Relaxed surfaces of IrCo2 (Cmcm)

Miller indices refer to the conventional cell with roughly a = 7.8 Å, b = 4.5 Å, c = 4.2 Å. A slab's termination, or an adsorbate's site, needn't be the most stable one. Unless it was free, the lattice is the bulk crystal's, which may come from another functional.

A (001) slab (12 Co and 6 Ir atoms, net moment 24.1 μB), relaxed in RPBE:
18
Lattice="4.5086 0 0 2.2543 3.9445 0 0 0 24.864" pbc="T T F"
Ir 1.491 0 7.175
Co 3.772 1.336 7.213
Co 1.517 2.609 7.213
Ir 3.028 0 9.253
Co 5.251 1.336 9.253
Co 2.997 2.608 9.253
Ir 1.483 0 11.375
Co 3.765 1.33 11.377
Co 1.511 2.615 11.377
Ir 3.026 0 13.489
Co 5.252 1.33 13.487
Co 2.998 2.615 13.487
Ir 1.481 0 15.611
Co 3.766 1.336 15.611
Co 1.512 2.608 15.611
Ir 3.018 0 17.689
Co 5.245 1.336 17.651
Co 2.991 2.609 17.651

A (001) slab with H added as an adsorbate (36 Co, 1 H and 18 Ir atoms, net moment 71.1 μB), relaxed in RPBE with the first 27 atoms held:
55
Lattice="6.7629 3.9445 0 -6.7629 3.9445 0 0 0 24.864" pbc="T T F"
Ir -5.272 3.945 5.925
Ir -0.764 3.945 5.925
Ir 3.745 3.945 5.925
Co -0.737 1.336 5.963
Co -2.991 2.609 5.963
Co 1.517 2.609 5.963
Co -2.991 5.28 5.963
Co 1.517 5.28 5.963
Co -0.737 6.553 5.963
Co 0.742 1.336 8.003
Co -1.512 2.608 8.003
Co 2.997 2.608 8.003
Ir -3.735 3.945 8.003
Ir 0.774 3.945 8.003
Ir 5.282 3.945 8.003
Co -1.512 5.281 8.003
Co 2.997 5.281 8.003
Co 0.742 6.553 8.003
Co -0.743 1.33 10.127
Co -2.998 2.615 10.127
Co 1.511 2.615 10.127
Ir -5.28 3.945 10.125
Ir -0.771 3.945 10.125
Ir 3.737 3.945 10.125
Co -2.998 5.274 10.127
Co 1.511 5.274 10.127
Co -0.743 6.559 10.127
Co 0.744 1.332 12.238
Co -1.509 2.616 12.241
Co 3 2.619 12.243
Ir -3.735 3.945 12.238
Ir 0.773 3.946 12.239
Ir 5.282 3.945 12.241
Co -1.509 5.274 12.237
Co 3 5.273 12.241
Co 0.746 6.558 12.236
Co -0.74 1.337 14.367
Co -2.995 2.608 14.361
Co 1.517 2.61 14.357
Ir -5.285 3.945 14.354
Ir -0.773 3.945 14.361
Ir 3.745 3.946 14.37
Co -2.994 5.285 14.355
Co 1.519 5.281 14.362
Co -0.736 6.549 14.352
Co 0.749 1.343 16.396
Co -1.512 2.628 16.416
Co 2.99 2.606 16.398
Ir 0.769 3.948 16.435
Ir -3.747 3.96 16.426
Co -1.514 5.283 16.395
Co 2.986 5.287 16.424
Co 0.747 6.555 16.397
Ir 5.289 3.928 16.472
H 4.555 5.17 17.455

A (001) slab with H added as an adsorbate (36 Co, 1 H and 18 Ir atoms, net moment 71.5 μB), relaxed in RPBE with the first 27 atoms held:
55
Lattice="6.7629 3.9445 0 -6.7629 3.9445 0 0 0 24.864" pbc="T T F"
Ir -5.272 3.945 5.925
Ir -0.764 3.945 5.925
Ir 3.745 3.945 5.925
Co -0.737 1.336 5.963
Co -2.991 2.609 5.963
Co 1.517 2.609 5.963
Co -2.991 5.28 5.963
Co 1.517 5.28 5.963
Co -0.737 6.553 5.963
Co 0.742 1.336 8.003
Co -1.512 2.608 8.003
Co 2.997 2.608 8.003
Ir -3.735 3.945 8.003
Ir 0.774 3.945 8.003
Ir 5.282 3.945 8.003
Co -1.512 5.281 8.003
Co 2.997 5.281 8.003
Co 0.742 6.553 8.003
Co -0.743 1.33 10.127
Co -2.998 2.615 10.127
Co 1.511 2.615 10.127
Ir -5.28 3.945 10.125
Ir -0.771 3.945 10.125
Ir 3.737 3.945 10.125
Co -2.998 5.274 10.127
Co 1.511 5.274 10.127
Co -0.743 6.559 10.127
Co 0.743 1.33 12.236
Co -1.511 2.614 12.24
Co 2.999 2.615 12.236
Ir -3.735 3.943 12.242
Ir 0.773 3.944 12.24
Ir 5.283 3.944 12.241
Co -1.51 5.273 12.238
Co 3.001 5.274 12.24
Co 0.745 6.554 12.232
Co -0.741 1.339 14.364
Co -2.998 2.614 14.371
Co 1.516 2.606 14.358
Ir -5.288 3.946 14.354
Ir -0.772 3.942 14.361
Ir 3.736 3.947 14.36
Co -2.995 5.282 14.357
Co 1.517 5.283 14.358
Co -0.739 6.546 14.361
Co 0.747 1.332 16.394
Co -1.49 2.598 16.431
Co 3.002 2.599 16.39
Ir 0.78 3.94 16.429
Ir 5.289 3.929 16.432
Co -1.502 5.278 16.405
Co 3.008 5.258 16.426
Co 0.745 6.546 16.398
Ir -3.738 3.952 16.473
H -3.058 2.774 17.522

A (001) slab with CO added as an adsorbate (1 C, 36 Co, 18 Ir and 1 O atoms, net moment 71.1 μB), relaxed in RPBE with the first 27 atoms held:
56
Lattice="6.7629 3.9445 0 -6.7629 3.9445 0 0 0 24.864" pbc="T T F"
Ir -5.272 3.945 5.925
Ir -0.764 3.945 5.925
Ir 3.745 3.945 5.925
Co -0.737 1.336 5.963
Co -2.991 2.609 5.963
Co 1.517 2.609 5.963
Co -2.991 5.28 5.963
Co 1.517 5.28 5.963
Co -0.737 6.553 5.963
Co 0.742 1.336 8.003
Co -1.512 2.608 8.003
Co 2.997 2.608 8.003
Ir -3.735 3.945 8.003
Ir 0.774 3.945 8.003
Ir 5.282 3.945 8.003
Co -1.512 5.281 8.003
Co 2.997 5.281 8.003
Co 0.742 6.553 8.003
Co -0.743 1.33 10.127
Co -2.998 2.615 10.127
Co 1.511 2.615 10.127
Ir -5.28 3.945 10.125
Ir -0.771 3.945 10.125
Ir 3.737 3.945 10.125
Co -2.998 5.274 10.127
Co 1.511 5.274 10.127
Co -0.743 6.559 10.127
Co 0.745 1.33 12.237
Co -1.512 2.611 12.238
Co 3.001 2.614 12.24
Ir -3.736 3.945 12.249
Ir 0.773 3.945 12.24
Ir 5.285 3.945 12.241
Co -1.512 5.279 12.238
Co 3.001 5.275 12.24
Co 0.745 6.559 12.237
Co -0.732 1.335 14.364
Co -2.999 2.615 14.364
Co 1.516 2.601 14.351
Ir -5.258 3.945 14.377
Ir -0.781 3.945 14.353
Ir 3.739 3.945 14.353
Co -2.999 5.274 14.365
Co 1.516 5.289 14.351
Co -0.732 6.554 14.364
Co 0.727 1.346 16.395
Co -1.504 2.6 16.39
Co 2.992 2.623 16.385
Ir 0.769 3.945 16.415
Ir 5.276 3.945 16.431
Co -1.504 5.289 16.39
Co 2.992 5.266 16.385
Co 0.727 6.544 16.395
Ir -3.767 3.945 16.649
C -3.595 3.94 18.502
O -3.523 3.937 19.664
